Relaxed surfaces of Y2GaP (Cmcm)

Miller indices refer to the conventional cell with roughly a = 4.1 Å, b = 22.4 Å, c = 4.0 Å. A slab's termination, or an adsorbate's site, needn't be the most stable one. Unless it was free, the lattice is the bulk crystal's, which may come from another functional.

A (010) slab with Ga2Y2 beyond the crystal's formula (4 Ga, 2 P and 6 Y atoms), relaxed in r2SCAN:
12
Lattice="4.0408 0 0 0 4.1273 0 0 0 29.6734" pbc="T T F"
Y 1.01 0 7.727
Ga 3.031 2.064 8.384
Ga 1.01 2.064 10.001
Y 3.031 0 10.714
P 3.031 0 13.445
Y 1.01 2.064 13.443
Y 3.031 0 16.231
P 1.01 2.064 16.228
Y 1.01 2.064 18.959
Ga 3.031 0 19.672
Ga 1.01 0 21.29
Y 3.031 2.064 21.947

A (010) slab with P2Y2 beyond the crystal's formula (2 Ga, 4 P and 6 Y atoms), relaxed in r2SCAN:
12
Lattice="4.0408 0 0 0 4.1273 0 0 0 29.4006" pbc="T T F"
P 3.031 2.064 7.597
Y 1.01 0 7.704
P 1.01 0 10.447
Y 3.031 2.064 10.403
Y 1.01 0 13.183
Ga 3.031 2.064 13.895
Ga 1.01 2.064 15.506
Y 3.031 0 16.218
P 3.031 0 18.954
Y 1.01 2.064 18.997
Y 3.031 0 21.697
P 1.01 2.064 21.804

A (010) slab (2 Ga, 2 P and 4 Y atoms), relaxed in r2SCAN:
8
Lattice="4.0408 0 0 0 4.1273 0 0 0 23.8285" pbc="T T F"
P 1.01 0 7.638
Y 3.031 2.064 7.847
Y 1.01 0 10.408
Ga 3.031 2.064 11.102
Ga 1.01 2.064 12.726
Y 3.031 0 13.421
Y 1.01 2.064 15.982
P 3.031 0 16.191

A (010) slab with P2Y4 beyond the crystal's formula (4 Ga, 6 P and 12 Y atoms), relaxed in r2SCAN:
22
Lattice="4.0408 0 0 0 8.2547 0 0 0 29.4006" pbc="T T F"
P 3.031 2.064 7.603
Y 1.01 0.15 7.796
Y 1.01 3.977 7.796
Y 3.031 2.064 10.506
P 1.01 4.135 10.456
Y 3.031 6.191 10.479
P 1.01 8.247 10.456
Y 1.01 0.005 13.192
Y 1.01 4.122 13.192
Ga 3.031 2.064 13.897
Ga 3.031 6.191 13.873
Ga 1.01 2.064 15.528
Ga 1.01 6.191 15.504
Y 3.031 4.132 16.209
Y 3.031 8.25 16.209
P 3.031 0.008 18.945
Y 1.01 2.064 18.922
P 3.031 4.119 18.945
Y 1.01 6.191 18.894
Y 3.031 4.278 21.604
Y 3.031 8.104 21.604
P 1.01 6.191 21.798
